Relaxed crystal structures

BaMg2(BO3)2 (Fddd), relaxed in r2SCAN:
{"group": "Fddd", "origin": 1, "cell": {"a": 11.878, "b": 14.317, "c": 7.104}, "sites": [["Ba", "8b", 0.5, 0.5, 0.5], ["Mg", "16f", 0, 0.0996, 0], ["B", "16e", 0.2279, 0, 0], ["O", "16e", 0.1117, 0, 0], ["O", "32h", 0.2854, 0.0822, 0.0261]]}

BaBe2(BO3)2 (C2/c), relaxed in r2SCAN:
{"group": "C2/c", "cell": {"a": 8.442, "b": 4.472, "c": 13.34, "beta": 106.31}, "sites": [["Ba", "4a", 0, 0, 0], ["Be", "8f", 0.2042, 0.5193, 0.1852], ["B", "8f", 0.3624, 0.0638, 0.1481], ["O", "8f", 0.2663, 0.8779, 0.1937], ["O", "8f", 0.0054, 0.4825, 0.1282], ["O", "8f", 0.2989, 0.3412, 0.1182]]}

BaBe2(BO3)2 (P42/nmc), relaxed in r2SCAN:
{"group": "P4_2/nmc", "origin": 1, "cell": {"a": 5.21, "c": 16.35}, "sites": [["Ba", "4d", 0, 0.5, 0.1912], ["Be", "8f", 0.2523, 0.2523, 0], ["B", "4c", 0, 0, 0.1084], ["B", "4d", 0, 0.5, 0.8921], ["O", "8g", 0, 0.2304, 0.0597], ["O", "8g", 0, 0.7295, 0.4424], ["O", "8g", 0, 0.2479, 0.8383]]}

Li2BaSi2O6 (P21), relaxed in r2SCAN:
{"group": "P2_1", "cell": {"a": 5.669, "b": 4.64, "c": 10.802, "beta": 89.07}, "sites": [["Li", "2a", 0.1538, 0.9416, 0.4911], ["Li", "2a", 0.3539, 0.44, 0.3693], ["Ba", "2a", 0.2467, -0.001, 0.1087], ["Si", "2a", 0.2442, 0.9369, 0.8019], ["Si", "2a", 0.3288, 0.4437, 0.6372], ["O", "2a", -0.0082, 0.5206, 0.1253], ["O", "2a", 0.2088, 0.5926, 0.762], ["O", "2a", 0.1849, 0.5243, 0.5156], ["O", "2a", 0.2906, 0.0901, 0.6614], ["O", "2a", 0.3944, 0.0214, 0.364], ["O", "2a", 0.4799, 0.9832, 0.8783]]}
